Relaxed structures: Fm-3m KCl(110) on P-43m Cu3NbSe4(110)

3 cells of KCl(110) on 2 of Cu3NbSe4(110), with [1-1-2] along [1-10]; the film is strained by +4.0% and +4.0% in the plane and −2.8% along its normal. The learned potential PET-MAD placed the film on the substrate, for up to three pairs of terminations. DFT then relaxed up to 6 Å on each side of the interface, with the rest of the substrate held and the rest of the film rigid, and the same atoms of each slab alone.

The interface (27 Cl, 36 Cu, 27 K, 12 Nb and 48 Se atoms), relaxed in r2SCAN+rVV10:
150
Lattice="0 7.9511 0 -11.2445 0 0 0 0 56" pbc="T T F"
Se -6.949 0.237 6.693
Se -1.327 0.237 6.693
Cu -8.191 2.118 7.186
Cu -2.569 2.118 7.186
Cu -11.239 0.035 8.71
Cu -5.616 0.035 8.71
Se -9.848 5.998 8.663
Se -4.226 5.998 8.663
Nb -8.432 7.944 8.662
Nb -2.81 7.944 8.662
Se -9.861 2.058 8.802
Se -4.239 2.058 8.802
Cu -8.393 1.959 10.722
Cu -2.77 1.959 10.722
Se -7.019 3.978 10.678
Se -1.397 3.978 10.678
Cu -8.485 5.951 10.659
Cu -2.863 5.951 10.659
Se -7.037 7.911 10.676
Se -1.414 7.911 10.676
Se -9.848 1.975 12.674
Se -4.226 1.975 12.674
Nb -8.433 3.976 12.674
Cu -5.622 3.976 12.674
Nb -2.811 3.976 12.674
Cu 0 3.976 12.674
Se -9.848 5.976 12.674
Se -4.226 5.976 12.674
Se -7.019 0 14.649
Se -1.397 0 14.649
Cu -8.433 1.988 14.662
Cu -2.811 1.988 14.662
Se -7.019 3.976 14.674
Se -1.397 3.976 14.674
Cu -8.433 5.963 14.662
Cu -2.811 5.963 14.662
Nb -8.433 0 16.649
Cu -5.622 0 16.649
Nb -2.811 0 16.649
Cu 0 0 16.649
Se -9.848 2 16.649
Se -4.226 2 16.649
Se -9.848 5.951 16.649
Se -4.226 5.951 16.649
Se -7.019 0 18.65
Se -1.397 0 18.65
Cu -8.433 1.988 18.637
Cu -2.811 1.988 18.637
Se -7.019 3.976 18.625
Se -1.397 3.976 18.625
Cu -8.433 5.963 18.637
Cu -2.811 5.963 18.637
Se -9.848 1.975 20.625
Se -4.226 1.975 20.625
Nb -8.433 3.976 20.625
Cu -5.622 3.976 20.625
Nb -2.811 3.976 20.625
Cu 0 3.976 20.625
Se -9.848 5.976 20.625
Se -4.226 5.976 20.625
Se -7.019 0 22.6
Se -1.397 0 22.6
Cu -8.433 1.988 22.613
Cu -2.811 1.988 22.613
Se -7.019 3.976 22.625
Se -1.397 3.976 22.625
Cu -8.433 5.963 22.613
Cu -2.811 5.963 22.613
Nb -8.433 0 24.6
Cu -5.622 0 24.6
Nb -2.811 0 24.6
Cu 0 0 24.6
Se -9.848 2 24.6
Se -4.226 2 24.6
Se -9.848 5.951 24.6
Se -4.226 5.951 24.6
Se -7.029 3.97 26.549
Se -1.399 3.952 26.496
Se -1.382 0.001 26.594
Cu -8.444 1.993 26.604
Cu -2.815 1.973 26.568
Cu -8.395 5.939 26.558
Cu -2.771 5.957 26.567
Se -7.018 7.95 26.6
Cu -11.173 3.912 28.363
Se -4.196 1.996 28.54
Nb -2.789 3.947 28.525
Cu -5.568 3.987 28.48
Se -9.774 1.964 28.62
Nb -8.361 3.962 28.631
Se -9.825 5.98 28.591
Se -4.154 6.011 28.563
Cu -2.658 5.951 30.371
Se -1.403 3.942 30.534
Se -6.874 3.968 30.472
Cu -10.336 4.728 30.545
K -0.067 1.441 32.12
K -7.751 6.612 32.142
Cl -2.212 7.22 32.104
K -4.259 3.333 32.236
Cl -6.052 1.01 32.491
Cl -9.717 4.163 32.582
Cl -2.149 2.596 34.332
Cl -5.894 5.145 34.3
K -0.538 5.383 34.339
Cl -9.735 7.898 34.267
K -7.788 2.568 34.388
K -4.135 7.822 34.431
K -7.844 6.534 36.432
K -0.324 1.285 36.485
Cl -9.75 3.937 36.463
K -4.093 3.873 36.503
Cl -2.246 6.572 36.537
Cl -5.973 1.246 36.55
K -7.851 2.58 38.631
Cl -2.228 2.58 38.631
Cl -5.976 5.23 38.631
K -0.354 5.23 38.631
Cl -9.725 7.88 38.631
K -4.102 7.88 38.631
Cl -5.976 1.255 40.776
K -0.354 1.255 40.776
Cl -9.725 3.905 40.776
K -4.102 3.905 40.776
K -7.851 6.555 40.776
Cl -2.228 6.555 40.776
K -7.851 2.58 42.921
Cl -2.228 2.58 42.921
Cl -5.976 5.23 42.921
K -0.354 5.23 42.921
Cl -9.725 7.88 42.921
K -4.102 7.88 42.921
Cl -5.976 1.255 45.067
K -0.354 1.255 45.067
Cl -9.725 3.905 45.067
K -4.102 3.905 45.067
K -7.851 6.555 45.067
Cl -2.228 6.555 45.067
Cl -2.23 2.581 47.249
Cl -5.978 5.231 47.249
Cl -9.726 7.882 47.249
K -7.846 2.584 47.266
K -0.35 5.234 47.266
K -4.098 7.884 47.266
K -0.357 1.255 49.244
K -4.105 3.905 49.244
K -7.853 6.555 49.244
Cl -5.978 1.25 49.301
Cl -9.726 3.9 49.301
Cl -2.23 6.551 49.301

The strained slab of Fm-3m KCl(110) alone (27 Cl and 27 K atoms), relaxed in r2SCAN+rVV10:
54
Lattice="0 7.9511 0 -11.2445 0 0 0 0 30.24" pbc="T T F"
Cl -5.979 1.24 6.601
Cl -9.728 3.89 6.601
Cl -2.231 6.541 6.601
K -0.359 1.243 6.664
K -4.107 3.894 6.664
K -7.855 6.544 6.664
K -7.85 2.57 8.633
K -0.354 5.221 8.633
K -4.102 7.871 8.633
Cl -2.231 2.571 8.66
Cl -5.979 5.221 8.66
Cl -9.727 7.872 8.66
Cl -5.978 1.245 10.83
K -0.354 1.245 10.845
Cl -9.726 3.895 10.83
K -4.103 3.895 10.845
K -7.851 6.546 10.845
Cl -2.23 6.546 10.83
K -7.851 2.569 12.969
Cl -2.229 2.569 12.969
Cl -5.977 5.219 12.969
K -0.355 5.219 12.969
Cl -9.726 7.87 12.969
K -4.103 7.87 12.969
Cl -5.977 1.244 15.114
K -0.355 1.244 15.114
Cl -9.726 3.894 15.114
K -4.103 3.894 15.114
K -7.851 6.545 15.114
Cl -2.229 6.545 15.114
K -7.851 2.569 17.26
Cl -2.229 2.569 17.26
Cl -5.977 5.219 17.26
K -0.355 5.219 17.26
Cl -9.726 7.87 17.26
K -4.103 7.87 17.26
Cl -5.977 1.244 19.405
K -0.355 1.244 19.405
Cl -9.726 3.894 19.405
K -4.103 3.894 19.405
K -7.851 6.545 19.405
Cl -2.229 6.545 19.405
K -7.847 2.573 21.604
Cl -2.231 2.57 21.587
Cl -5.979 5.22 21.587
K -0.351 5.223 21.604
Cl -9.727 7.871 21.587
K -4.099 7.874 21.604
Cl -5.979 1.239 23.639
K -0.358 1.244 23.583
Cl -9.727 3.89 23.639
K -4.106 3.894 23.583
K -7.854 6.545 23.583
Cl -2.231 6.54 23.639
